Relaxed point defects in HgCd4Te5 (R3m)

Each is one defect in a periodic cell, named by the atoms that it adds and removes. Nearby atoms may have rearranged, and its site needn't be the most stable one. Unless it was free, the lattice is the bulk crystal's, which may come from another functional.

One Te vacancy (Cd28Hg7Te34, charge +2), relaxed in r2SCAN:
69
Lattice="-9.2794 -8.0362 0 2.3198 -12.0543 0 0 -2.6787 18.9331" pbc="T T T"
Hg -4.69 -8.062 0.005
Hg -2.278 -12.057 0.081
Hg 2.278 -12.072 0.108
Hg -2.271 -4.016 0.093
Hg -4.037 -16.406 0.231
Hg -6.942 -11.39 0.254
Hg -0.593 -8.348 0.257
Te -4.647 -8.03 2.84
Te -6.951 -20.127 2.895
Te -4.656 -16.059 2.9
Te -6.957 -12.06 2.923
Te -2.297 -12.012 2.876
Te 0.01 -8.019 2.92
Te -2.363 -4.007 2.886
Cd -6.955 -17.471 3.81
Cd -4.579 -13.363 3.809
Cd -0.01 -13.391 3.838
Cd -0.053 -5.318 3.815
Cd -6.925 -9.369 3.873
Cd -2.34 -9.344 3.863
Cd -4.659 -5.383 3.857
Te -6.96 -17.405 6.627
Te -4.646 -13.394 6.625
Te -0.002 -13.387 6.647
Te 0.004 -5.363 6.627
Te -6.962 -9.366 6.675
Te -2.326 -9.375 6.666
Te -4.642 -5.358 6.661
Cd -4.645 -18.743 7.586
Cd -6.956 -14.736 7.567
Cd -2.321 -14.729 7.557
Cd -4.641 -10.726 7.574
Cd 0.01 -10.714 7.571
Cd -2.313 -6.695 7.569
Cd -0.006 -2.69 7.556
Te -4.649 -18.74 10.42
Te -6.963 -14.737 10.404
Te -2.303 -14.718 10.388
Te -4.64 -10.711 10.402
Te 0.008 -10.704 10.408
Te -2.339 -6.681 10.397
Te -0.008 -2.701 10.387
Cd -6.959 -20.128 11.284
Cd -4.61 -16.05 11.289
Cd -6.953 -12.057 11.291
Cd -2.313 -12.047 11.293
Cd -4.646 -8.039 11.301
Cd -0.028 -8.02 11.294
Cd -2.321 -4.019 11.336
Te -6.969 -12.015 14.148
Te -6.963 -20.155 14.161
Te -0.006 -16.069 14.189
Te -4.578 -16.04 14.165
Te -2.348 -12.072 14.15
Te -4.606 -8.045 14.158
Te -0.054 -7.997 14.171
Cd -6.954 -17.415 14.411
Cd -2.292 -17.459 15.094
Cd -4.689 -13.359 15.08
Cd -0.052 -13.393 15.08
Cd -6.901 -9.351 15.091
Cd -2.322 -9.437 15.093
Cd 0.026 -5.31 15.072
Te -2.243 -17.372 17.944
Te -4.576 -13.408 17.929
Te 0.015 -13.416 17.935
Te -7.025 -9.422 17.94
Te -2.391 -9.333 17.942
Te -0.024 -5.338 17.929

One Te vacancy (Cd28Hg7Te34, charge -2), loosely relaxed in r2SCAN:
69
Lattice="-9.2794 -8.0362 0 2.3198 -12.0543 0 0 -2.6787 18.9331" pbc="T T T"
Hg 0.747 -6.649 0.003
Hg -7.214 -12.232 0.108
Te -4.681 -16.075 2.536
Te -6.954 -20.07 2.823
Te -2.341 -12.058 2.8
Te 0.041 -8.066 2.752
Te -4.627 -8.042 2.835
Te -2.331 -4.043 2.822
Te -6.963 -12.084 2.987
Cd -6.88 -17.34 3.734
Cd -4.595 -13.553 3.725
Cd 0 -13.398 3.693
Cd -6.957 -9.352 3.746
Cd -2.255 -9.375 3.719
Cd -4.757 -5.297 3.675
Cd -0.035 -5.46 3.777
Te -6.929 -17.439 6.628
Te -4.619 -13.427 6.62
Te 0.022 -13.396 6.595
Te -6.935 -9.391 6.637
Te -2.304 -9.395 6.617
Te -4.619 -5.383 6.587
Te 0.006 -5.387 6.657
Cd -2.283 -14.763 7.537
Cd 0.016 -2.699 7.543
Cd -4.599 -18.772 7.576
Cd -6.938 -14.77 7.578
Cd -4.612 -10.746 7.561
Cd 0.016 -10.726 7.574
Cd -2.306 -6.733 7.596
Te -4.601 -18.789 10.432
Te -6.944 -14.77 10.439
Te -2.266 -14.745 10.399
Te -4.609 -10.74 10.424
Te 0.005 -10.734 10.44
Te 0.023 -2.723 10.4
Te -2.28 -6.736 10.469
Cd -6.939 -20.14 11.345
Cd -4.585 -16.093 11.341
Cd -6.925 -12.087 11.384
Cd -2.307 -12.092 11.444
Cd -4.6 -8.073 11.446
Cd -2.289 -4.045 11.417
Cd 0.044 -8.083 11.488
Te -6.946 -20.222 14.177
Te -4.543 -16.086 14.168
Te -6.947 -12.09 14.223
Te -2.333 -12.106 14.279
Te -4.615 -8.06 14.28
Te -2.276 -4.038 14.254
Te 0.08 -8.134 14.357
Cd -6.796 -17.545 15.083
Cd -2.243 -17.432 15.306
Cd -4.66 -13.448 15.269
Cd 0.002 -13.439 15.335
Cd -6.929 -9.443 15.305
Cd -2.325 -9.43 15.338
Cd 0.038 -5.402 15.255
Hg -5.667 -18.163 17.594
Te -2.527 -17.378 18.091
Te -4.812 -13.613 18.077
Te 0.043 -13.022 18.094
Te -2.304 -9.566 18.132
Te -7.001 -9.18 18.087
Te -0.149 -5.325 18.059
Hg -2.098 -14.686 18.766
Hg 2.268 -14.633 18.8
Hg -4.838 -10.829 18.846
Hg -2.582 -6.841 18.802

One Te vacancy (Cd28Hg7Te34, charge +1, atomic moments summing to 0.6 μB), relaxed in r2SCAN:
69
Lattice="-9.2794 -8.0362 0 2.3198 -12.0543 0 0 -2.6787 18.9331" pbc="T T T"
Hg -2.31 -4.014 0.048
Hg -2.271 -12.049 0.056
Hg -0.025 -0.044 0.065
Hg -4.089 -16.376 0.21
Hg -6.937 -11.44 0.226
Hg -0.51 -8.314 0.23
Te -4.649 -8.028 2.829
Te -6.958 -20.125 2.885
Te -4.662 -16.056 2.918
Te -6.957 -12.06 2.927
Te -2.299 -12.01 2.876
Te 0.013 -8.015 2.94
Te -2.367 -4.004 2.877
Cd -6.956 -17.473 3.812
Cd -4.579 -13.363 3.808
Cd -0.01 -13.394 3.83
Cd -2.345 -9.344 3.85
Cd -4.656 -5.382 3.845
Cd -0.057 -5.314 3.809
Cd -6.931 -9.362 3.856
Te -6.961 -17.409 6.64
Te -4.644 -13.391 6.636
Te 0.001 -5.358 6.635
Te -0.004 -13.387 6.652
Te -6.961 -9.367 6.672
Te -2.327 -9.374 6.667
Te -4.644 -5.362 6.663
Cd -4.645 -18.746 7.589
Cd -6.957 -14.736 7.565
Cd -2.32 -14.733 7.559
Cd -4.64 -10.724 7.576
Cd 0.006 -10.714 7.574
Cd -2.314 -6.695 7.572
Cd -0.005 -2.687 7.557
Te -4.649 -18.741 10.421
Te -6.965 -14.738 10.403
Te -2.303 -14.721 10.388
Te -4.639 -10.71 10.402
Te 0.006 -10.705 10.41
Te -2.338 -6.683 10.4
Te -0.007 -2.699 10.387
Cd -6.959 -20.128 11.296
Cd -4.613 -16.049 11.297
Cd -6.953 -12.058 11.3
Cd -2.314 -12.05 11.307
Cd -4.645 -8.039 11.313
Cd -0.027 -8.022 11.31
Cd -2.319 -4.019 11.347
Te -6.969 -12.017 14.142
Te -6.961 -20.158 14.161
Te -0.001 -16.069 14.184
Te -4.579 -16.04 14.16
Te -2.346 -12.079 14.151
Te -4.604 -8.041 14.155
Te -0.056 -8.001 14.174
Cd -6.954 -17.417 14.4
Cd -2.287 -17.456 15.113
Cd -4.691 -13.359 15.101
Cd -0.048 -13.397 15.109
Cd -6.892 -9.355 15.111
Cd -2.327 -9.444 15.117
Cd 0.03 -5.311 15.1
Te -2.285 -17.344 17.941
Te -4.57 -13.403 17.934
Te 0.037 -13.415 17.944
Te -7.034 -9.411 17.94
Te -0.03 -5.374 17.938
Te -2.376 -9.339 17.95
Hg -4.684 -10.725 18.896

One Te vacancy (Cd28Hg7Te34, charge -1, atomic moments summing to 0.6 μB), relaxed in r2SCAN:
69
Lattice="-9.2794 -8.0362 0 2.3198 -12.0543 0 0 -2.6787 18.9331" pbc="T T T"
Hg -7.166 -11.749 0.205
Te -4.67 -16.065 2.53
Te 0.063 -8.017 2.684
Te -6.949 -20.064 2.811
Te -2.317 -12.04 2.811
Te -4.642 -8.011 2.834
Te -2.352 -4.011 2.847
Te -6.962 -12.092 2.973
Cd -6.884 -17.325 3.711
Cd -4.563 -13.547 3.72
Cd 0.018 -13.368 3.744
Cd -2.26 -9.334 3.675
Cd -4.761 -5.285 3.707
Cd -6.962 -9.343 3.776
Cd -0.068 -5.447 3.793
Te -6.937 -17.431 6.598
Te -4.625 -13.418 6.603
Te 0.006 -13.403 6.623
Te -6.945 -9.385 6.641
Te -2.291 -9.378 6.573
Te -4.628 -5.371 6.603
Te 0.002 -5.373 6.654
Cd -4.598 -10.737 7.534
Cd -4.618 -18.754 7.583
Cd -6.939 -14.77 7.566
Cd -2.309 -14.76 7.573
Cd 0.021 -10.72 7.562
Cd -2.317 -6.726 7.59
Cd 0.006 -2.687 7.576
Te -4.61 -18.788 10.442
Te -6.95 -14.776 10.429
Te -2.3 -14.763 10.429
Te -4.607 -10.746 10.398
Te 0.01 -10.743 10.428
Te 0.012 -2.712 10.428
Te -2.28 -6.747 10.457
Cd -6.945 -20.122 11.378
Cd -4.621 -16.108 11.385
Cd -6.927 -12.087 11.353
Cd -2.302 -12.092 11.415
Cd -4.606 -8.087 11.412
Cd -2.304 -4.064 11.392
Cd 0.042 -8.093 11.466
Te -6.957 -20.225 14.227
Te -4.564 -16.105 14.24
Te -6.94 -12.1 14.198
Te -2.279 -4.074 14.237
Te -2.303 -12.107 14.256
Te 0.078 -8.151 14.337
Te -4.599 -8.099 14.254
Cd -6.812 -17.563 15.085
Cd -4.642 -13.415 15.225
Cd 0.058 -5.427 15.189
Cd -2.237 -17.483 15.26
Cd -0.023 -13.491 15.324
Cd -6.914 -9.459 15.252
Cd -2.312 -9.444 15.327
Hg -5.695 -18.303 17.897
Te -2.594 -17.419 18.042
Te -7.039 -9.232 18.04
Te -0.218 -5.395 18.01
Te -4.713 -13.5 18.053
Te 0.021 -13.094 18.094
Te -2.195 -9.543 18.131
Hg -2.093 -14.765 18.832
Hg 2.234 -14.697 18.816
Hg 0.886 -9.513 18.812
Hg -4.746 -10.724 18.864
Hg -2.691 -6.893 18.903

One Te vacancy (Cd28Hg7Te34, charge -3, atomic moments summing to 0.6 μB), relaxed in r2SCAN:
69
Lattice="-9.2794 -8.0362 0 2.3198 -12.0543 0 0 -2.6787 18.9331" pbc="T T T"
Hg -6.997 -12.65 0.093
Te -4.667 -16.044 2.614
Te 0.034 -8.011 2.626
Te -6.96 -20.035 2.794
Te -2.323 -12.032 2.812
Te -2.315 -4.025 2.83
Te -4.62 -8.025 2.852
Te -6.956 -12.066 2.999
Cd -6.948 -17.296 3.697
Cd 0.015 -13.379 3.697
Cd -6.972 -9.338 3.724
Cd -2.206 -9.327 3.688
Cd -4.732 -5.288 3.681
Cd -4.6 -13.494 3.753
Cd -0.019 -5.463 3.766
Te -6.964 -17.423 6.615
Te -0.002 -13.402 6.617
Te -6.96 -9.373 6.634
Te -2.313 -9.381 6.609
Te -4.634 -5.369 6.611
Te -4.628 -13.415 6.656
Te -0.01 -5.383 6.66
Cd -4.635 -18.75 7.576
Cd -6.955 -14.764 7.593
Cd -2.306 -14.762 7.599
Cd -4.63 -10.724 7.561
Cd 0 -10.725 7.581
Cd -2.326 -6.721 7.609
Cd 0.001 -2.694 7.561
Te -4.641 -18.776 10.436
Te -4.637 -10.737 10.429
Te -0.018 -10.74 10.446
Te 0.001 -2.716 10.418
Te -6.966 -14.771 10.455
Te -2.322 -14.765 10.458
Te -2.314 -6.733 10.473
Cd -6.965 -20.126 11.39
Cd -6.952 -12.087 11.412
Cd -4.646 -8.068 11.445
Cd -2.31 -4.046 11.431
Cd -4.644 -16.11 11.457
Cd -2.33 -12.092 11.453
Cd 0.012 -8.08 11.489
Te -6.973 -20.207 14.203
Te -6.951 -12.111 14.24
Te -4.699 -16.148 14.272
Te -2.342 -12.099 14.28
Te -4.656 -8.057 14.271
Te 0.036 -8.119 14.324
Te -2.316 -4.054 14.258
Cd -2.317 -17.418 15.296
Cd -4.646 -13.476 15.286
Cd -0.008 -13.45 15.324
Cd -6.962 -9.455 15.299
Cd -2.355 -9.406 15.319
Cd 0.002 -5.404 15.278
Cd -6.97 -17.617 15.451
Hg -5.348 -18.231 17.68
Te -2.387 -17.38 18.099
Te -4.761 -13.553 18.096
Te 0.051 -13.011 18.082
Te -2.268 -9.501 18.116
Hg 0.787 -9.51 18.08
Te -6.959 -9.203 18.086
Te 0.059 -5.345 18.079
Hg 2.258 -14.651 18.729
Hg -2.15 -14.634 18.749
Hg -4.73 -10.778 18.838
Hg -2.355 -6.739 18.784

One interstitial Te atom (Cd28Hg7Te36, charge -2), loosely relaxed in r2SCAN:
71
Lattice="-9.2794 -8.0362 0 2.3198 -12.0543 0 0 -2.6787 18.9331" pbc="T T T"
Hg -4.727 -7.649 0.039
Hg -5.065 -16.058 0.115
Hg -2.272 -11.925 0.323
Hg -1.7 -4.226 0.252
Te -6.881 -12.12 2.66
Te 0.034 -8.11 2.71
Te -6.891 -20.131 2.798
Te -4.646 -16.128 2.92
Te -4.635 -8.083 2.858
Te -2.212 -4.086 2.988
Te -2.281 -12.073 3.084
Cd -6.946 -9.536 3.721
Cd 0.195 -5.474 3.734
Cd -7.001 -17.473 3.782
Cd -4.709 -13.422 3.794
Cd 0.123 -13.43 3.783
Cd -2.24 -9.32 3.788
Cd -4.611 -5.422 3.759
Te -6.956 -17.407 6.637
Te -4.67 -13.384 6.638
Te 0.024 -13.389 6.638
Te -6.933 -9.352 6.577
Te -2.333 -9.368 6.64
Te 0.025 -5.37 6.599
Te -4.629 -5.342 6.614
Cd -2.334 -14.709 7.522
Cd 0.055 -2.684 7.51
Cd -4.626 -18.746 7.57
Cd -6.966 -14.736 7.611
Cd -4.659 -10.709 7.584
Cd 0.004 -10.704 7.564
Cd -2.3 -6.692 7.557
Te -2.409 -14.667 10.334
Te 0.056 -2.612 10.326
Te -4.645 -18.721 10.407
Te -7.007 -14.684 10.433
Te -4.681 -10.707 10.414
Te 0.01 -10.645 10.393
Te -2.351 -6.668 10.377
Cd -2.331 -3.907 11.09
Cd -2.297 -11.999 11.318
Cd -6.974 -20.056 11.371
Cd -4.695 -16.04 11.377
Cd -4.65 -8.033 11.373
Cd -0.042 -7.977 11.417
Cd -6.992 -12.021 11.477
Te -0.051 -15.996 13.838
Te -2.347 -11.988 14.112
Te -7.023 -20.097 14.196
Te -4.724 -16.066 14.173
Te -4.689 -8.079 14.194
Te -0.062 -8.012 14.231
Te -7.186 -12.151 14.284
Cd -2.322 -17.406 15.044
Cd -0.1 -13.458 15.062
Cd -4.72 -13.339 15.077
Cd -7.011 -9.449 15.09
Cd -7.038 -17.448 15.25
Cd -2.342 -9.356 15.277
Cd -0.442 -5.434 15.473
Te -2.827 -5.342 17.244
Te -3.933 -12.692 17.707
Te -3.703 -16.568 17.914
Te 0.102 -13.879 17.914
Te -7.043 -9.226 17.944
Te -7.389 -17.461 18.037
Te -8.515 -13.672 18.097
Te -2.192 -9.406 18.106
Hg -5.874 -14.728 18.447
Hg -0.032 -11.269 18.596
Hg -9.045 -11.051 18.825

One interstitial Hg atom (Cd28Hg8Te35, charge +2), relaxed in r2SCAN:
71
Lattice="-9.2794 -8.0362 0 2.3198 -12.0543 0 0 -2.6787 18.9331" pbc="T T T"
Hg -2.451 -11.981 0.098
Hg -9.141 -7.986 0.101
Hg -4.648 -8.045 0.103
Hg -0.013 -7.69 0.132
Hg -2.28 -4.169 0.086
Hg -4.876 -16.278 0.16
Hg -6.653 -12.229 0.155
Te -6.983 -20.08 2.882
Te -4.623 -16.037 2.905
Te -7 -12.04 2.9
Te -2.335 -12.05 2.885
Te -0.005 -8.055 2.884
Te -4.655 -8.026 2.885
Te -2.325 -4.008 2.872
Cd -6.933 -17.408 3.822
Cd -0.015 -13.393 3.818
Cd -4.662 -13.348 3.84
Cd -6.974 -9.351 3.819
Cd -2.344 -9.38 3.82
Cd -4.624 -5.359 3.825
Cd -0.03 -5.383 3.83
Te -6.964 -17.409 6.634
Te -4.647 -13.388 6.65
Te -0.005 -13.393 6.634
Te -6.959 -9.373 6.634
Te -2.323 -9.373 6.635
Te -4.642 -5.352 6.642
Te -0.008 -5.353 6.644
Cd -4.64 -18.753 7.56
Cd -6.965 -14.737 7.561
Cd -2.322 -14.733 7.566
Cd -4.638 -10.712 7.574
Cd 0 -10.718 7.559
Cd -2.322 -6.703 7.565
Cd 0.003 -2.674 7.556
Te -4.651 -18.747 10.394
Te -6.959 -14.728 10.394
Te -2.34 -14.71 10.406
Te -4.645 -10.705 10.407
Te -0.005 -10.699 10.393
Te -2.326 -6.717 10.406
Te 0.02 -2.659 10.398
Cd -2.315 -4.017 11.132
Cd -6.973 -20.074 11.314
Cd -4.646 -16.082 11.308
Cd -6.948 -12.066 11.316
Cd -2.315 -12.03 11.317
Cd -4.663 -8.033 11.319
Cd 0.018 -8.031 11.319
Te -2.322 -4.015 14.142
Te -6.964 -20.089 14.162
Te -4.649 -16.056 14.157
Te -2.348 -12.059 14.164
Te -6.967 -12.034 14.163
Te -4.634 -8.03 14.166
Te -0.01 -8.044 14.168
Cd -6.956 -17.412 15.023
Cd -6.957 -9.358 15.037
Cd -2.321 -9.389 15.045
Cd -2.39 -17.44 15.101
Cd -4.662 -13.395 15.059
Cd -0.013 -13.317 15.097
Cd 0.072 -5.401 15.101
Hg 0.033 -16.078 17.126
Te -6.934 -17.427 17.892
Te -4.665 -13.335 17.91
Te -6.912 -9.396 17.893
Te -2.372 -9.417 17.899
Te -2.379 -17.433 18.006
Te -0.007 -13.329 18.008
Te 0.1 -5.419 18.013

One interstitial Cd atom (Cd29Hg7Te35, charge +2), relaxed in r2SCAN:
71
Lattice="-9.2794 -8.0362 0 2.3198 -12.0543 0 0 -2.6787 18.9331" pbc="T T T"
Hg -2.424 -12.023 0.078
Hg -4.636 -8.088 0.097
Hg -9.154 -8.023 0.078
Hg -0.027 -7.704 0.144
Hg -2.289 -4.166 0.066
Hg -4.909 -16.321 0.153
Hg -6.647 -12.264 0.154
Te -6.973 -20.11 2.865
Te -4.622 -16.069 2.893
Te -6.998 -12.073 2.895
Te -2.323 -12.079 2.868
Te -4.648 -8.057 2.879
Te 0.001 -8.085 2.887
Te -2.316 -4.036 2.858
Cd -6.926 -17.442 3.814
Cd -4.652 -13.38 3.823
Cd -0.004 -13.423 3.808
Cd -6.969 -9.382 3.812
Cd -2.34 -9.412 3.813
Cd -4.616 -5.386 3.808
Cd -0.029 -5.413 3.827
Te -6.963 -17.422 6.626
Te -4.643 -13.399 6.635
Te -0.006 -13.402 6.624
Te -6.963 -9.384 6.628
Te -2.324 -9.38 6.629
Te -4.641 -5.363 6.626
Te -0.009 -5.361 6.639
Cd -4.637 -18.762 7.549
Cd -6.963 -14.746 7.548
Cd -0.003 -10.726 7.549
Cd -2.321 -14.744 7.555
Cd -4.639 -10.723 7.558
Cd -2.324 -6.708 7.562
Cd -0.002 -2.683 7.555
Te -4.651 -18.753 10.382
Te -6.963 -14.735 10.382
Te -2.342 -14.719 10.399
Te -4.648 -10.712 10.39
Te -0.011 -10.708 10.383
Te -2.331 -6.715 10.404
Te 0.012 -2.667 10.398
Cd -2.322 -4.018 11.157
Cd -6.974 -20.078 11.299
Cd -4.651 -16.087 11.295
Cd -6.95 -12.071 11.298
Cd -2.321 -12.039 11.305
Cd -4.663 -8.042 11.306
Cd 0.011 -8.039 11.303
Te -6.957 -20.105 14.148
Te -4.649 -16.077 14.145
Te -6.957 -12.056 14.147
Te -2.345 -12.075 14.153
Te -4.636 -8.061 14.154
Te -0.013 -8.066 14.153
Te -2.325 -4.032 14.179
Cd -6.958 -17.429 15.013
Cd -6.959 -9.384 15.04
Cd -2.402 -17.476 15.093
Cd -4.655 -13.417 15.058
Cd -0.007 -13.317 15.094
Cd -2.32 -9.409 15.052
Cd 0.083 -5.424 15.079
Cd 0.017 -16.096 17.13
Te -6.95 -17.457 17.885
Te -4.653 -13.375 17.909
Te -6.905 -9.435 17.894
Te -2.377 -9.43 17.905
Te -2.377 -17.462 17.994
Te 0.004 -13.354 17.996
Te 0.084 -5.436 17.987

Hg in place of one Te atom (Cd28Hg8Te34, charge -2), relaxed in r2SCAN:
70
Lattice="-9.2794 -8.0362 0 2.3198 -12.0543 0 0 -2.6787 18.9331" pbc="T T T"
Hg -4.789 -15.279 0.057
Hg -0.034 -7.238 0.112
Hg -7.071 -13.562 0.674
Te -6.962 -20.066 2.716
Te -2.32 -12.075 2.745
Te -4.616 -8.043 2.734
Te -2.256 -4.018 2.779
Te -4.575 -16.101 2.941
Te -0.05 -8.074 2.957
Te -6.928 -12.047 3.095
Cd 0.024 -13.379 3.68
Cd -6.958 -9.256 3.71
Cd -4.546 -5.391 3.725
Cd -6.938 -17.429 3.756
Cd -2.381 -9.457 3.776
Cd -4.555 -13.433 3.86
Cd -0.014 -5.393 3.864
Te -6.955 -17.439 6.634
Te 0.024 -13.401 6.57
Te -6.939 -9.384 6.598
Te -2.348 -9.401 6.649
Te -4.608 -5.375 6.612
Te -4.595 -13.418 6.718
Te -0.007 -5.404 6.707
Cd -4.608 -18.767 7.536
Cd 0.019 -2.697 7.506
Cd -6.933 -14.77 7.587
Cd -2.248 -14.766 7.577
Cd -4.648 -10.736 7.612
Cd -0.01 -10.739 7.55
Cd -2.336 -6.733 7.605
Te 0.011 -2.776 10.342
Te -4.636 -18.763 10.377
Te -6.959 -14.758 10.436
Te -2.27 -14.742 10.421
Te -0.026 -10.736 10.398
Te -2.36 -6.703 10.438
Te -4.647 -10.735 10.456
Cd -6.96 -20.184 11.188
Cd -4.598 -16.083 11.336
Cd -0.032 -8.049 11.342
Cd -6.955 -12.086 11.429
Cd -2.325 -12.082 11.432
Cd -4.665 -8.058 11.408
Cd -2.291 -4.036 11.442
Te -6.96 -20.281 13.982
Te -4.607 -16.062 14.154
Te -4.653 -8.044 14.223
Te -0.054 -7.999 14.16
Te -2.348 -12.094 14.265
Te -6.95 -12.039 14.253
Te -2.288 -4.016 14.268
Cd -6.974 -17.54 14.613
Cd -2.309 -17.427 15.203
Cd -2.316 -9.4 15.21
Cd -4.673 -13.419 15.323
Cd 0.014 -13.378 15.265
Cd -6.973 -9.356 15.282
Cd 0.033 -5.349 15.31
Hg -7.062 -17.956 17.255
Te -2.173 -17.209 17.999
Te -2.602 -9.31 18.006
Te -4.934 -13.648 18.112
Te 0.122 -13.036 18.058
Te -7.019 -9.056 18.075
Te 0.352 -5.458 18.1
Hg 0.007 -2.712 18.606
Hg -2.268 -14.4 18.664
Hg -4.94 -10.898 18.682
Hg -2.156 -6.54 18.737

Hg in place of one Te atom (Cd28Hg8Te34, charge -4), relaxed in r2SCAN:
70
Lattice="-9.2794 -8.0362 0 2.3198 -12.0543 0 0 -2.6787 18.9331" pbc="T T T"
Hg -6.965 -12.786 0.945
Te -6.964 -20.009 2.71
Te -2.321 -12.045 2.748
Te -4.61 -8.008 2.701
Te -2.297 -3.993 2.734
Te -4.63 -16.047 2.847
Te -0.034 -8.012 2.906
Cd 0.035 -13.369 3.637
Te -6.945 -11.965 3.665
Cd -2.348 -9.379 3.721
Cd -6.953 -9.133 3.747
Cd -4.617 -5.343 3.658
Cd -6.957 -17.357 3.751
Cd -4.495 -13.451 3.866
Cd -0.12 -5.391 3.878
Te 0.053 -13.369 6.559
Te -2.342 -9.379 6.639
Te -4.644 -5.345 6.591
Te -6.954 -17.397 6.652
Te -6.949 -9.292 6.681
Te -4.566 -13.404 6.754
Te -0.057 -5.355 6.769
Cd 0 -10.711 7.536
Cd -4.624 -18.702 7.62
Cd -6.95 -14.718 7.558
Cd -2.209 -14.744 7.552
Cd -4.651 -10.699 7.586
Cd -2.386 -6.712 7.589
Cd 0.025 -2.643 7.586
Te -6.952 -14.741 10.406
Te -2.229 -14.715 10.387
Te -4.649 -10.727 10.436
Te -0.002 -10.727 10.385
Te -2.393 -6.685 10.418
Te -0.008 -2.694 10.444
Te -4.648 -18.763 10.452
Cd -4.563 -16.049 11.281
Cd -0.049 -8.026 11.281
Cd -6.976 -20.109 11.418
Cd -6.961 -12.078 11.416
Cd -2.312 -12.055 11.398
Cd -4.655 -8.066 11.444
Cd -2.31 -4.043 11.482
Te -4.515 -16.088 14.056
Te -0.095 -8.05 14.057
Te -6.978 -20.147 14.226
Te -6.949 -12.109 14.222
Te -2.321 -12.09 14.203
Te -4.64 -8.096 14.238
Te -2.318 -4.075 14.291
Cd -6.935 -17.395 14.927
Cd -4.618 -13.481 15.25
Cd -2.334 -17.48 15.311
Cd -0.034 -13.443 15.297
Cd -6.958 -9.437 15.269
Cd -2.304 -9.423 15.274
Cd 0.03 -5.448 15.268
Hg -6.974 -16.3 17.33
Te -4.704 -13.58 18.019
Te -6.881 -9.293 18.034
Te -2.626 -17.728 18.081
Te -0.115 -13.319 18.076
Te -2.149 -9.433 18.057
Te 0.176 -5.408 18.053
Hg -4.544 -10.835 18.431
Hg -2.341 -6.603 18.494
Hg -0.019 -2.665 18.46
Hg -2.284 -15.005 18.556
Hg -5.707 -18.586 18.714
Hg 0.695 -10.364 18.723

Hg in place of one Te atom (Cd28Hg8Te34, charge +1, atomic moments summing to 0.5 μB), relaxed in r2SCAN:
70
Lattice="-9.2794 -8.0362 0 2.3198 -12.0543 0 0 -2.6787 18.9331" pbc="T T T"
Hg -9.268 -8.085 0.015
Hg -2.21 -12.105 0.06
Hg -2.333 -4.088 0.073
Hg -6.952 -11.624 0.201
Te -6.949 -20.118 2.85
Te -4.66 -16.071 2.805
Te -4.65 -8.054 2.838
Te 0.031 -8.032 2.805
Te -6.964 -12.097 2.925
Te -2.307 -12.034 2.868
Te -2.349 -4.018 2.883
Cd -6.941 -17.436 3.778
Cd -4.585 -13.434 3.795
Cd 0.01 -13.391 3.815
Cd -2.3 -9.348 3.784
Cd -4.682 -5.376 3.783
Cd -0.052 -5.39 3.801
Cd -6.945 -9.379 3.855
Te -6.964 -17.414 6.616
Te -4.643 -13.396 6.628
Te -0.012 -13.392 6.646
Te -2.314 -9.369 6.622
Te -4.641 -5.361 6.625
Te 0.001 -5.36 6.632
Te -6.962 -9.371 6.672
Cd -4.64 -18.738 7.582
Cd -6.955 -14.746 7.567
Cd -2.327 -14.747 7.576
Cd -4.619 -10.727 7.559
Cd 0.004 -10.717 7.576
Cd -2.316 -6.701 7.573
Cd -0.009 -2.689 7.567
Te -4.646 -18.747 10.426
Te -6.956 -14.747 10.415
Te -2.321 -14.738 10.422
Te -4.631 -10.721 10.402
Te 0.001 -10.716 10.425
Te -2.322 -6.699 10.416
Te -0.002 -2.687 10.409
Cd -6.957 -20.112 11.338
Cd -6.946 -12.065 11.31
Cd -4.64 -8.052 11.33
Cd -0.003 -8.039 11.345
Cd -2.313 -4.028 11.348
Cd -4.627 -16.077 11.363
Cd -2.315 -12.067 11.351
Te -6.964 -20.169 14.211
Te -4.612 -16.092 14.232
Te -2.333 -12.087 14.197
Te -6.951 -12.05 14.156
Te -4.644 -8.056 14.17
Te -0.033 -8.033 14.216
Te -2.302 -4.038 14.186
Cd -6.967 -17.459 14.791
Cd -2.266 -17.464 15.129
Cd -4.672 -13.394 15.116
Cd -0.036 -13.44 15.15
Cd -2.345 -9.425 15.123
Cd 0.044 -5.342 15.119
Cd -6.917 -9.404 15.169
Hg -7.015 -17.583 17.875
Te -2.224 -17.391 17.949
Te -2.456 -9.381 17.947
Te -4.586 -13.519 17.951
Te 0.041 -13.38 17.978
Te -6.979 -9.395 17.989
Te -0.029 -5.416 17.959
Hg -4.57 -18.7 18.85
Hg -4.708 -10.834 18.926
Hg -0.176 -10.695 18.898
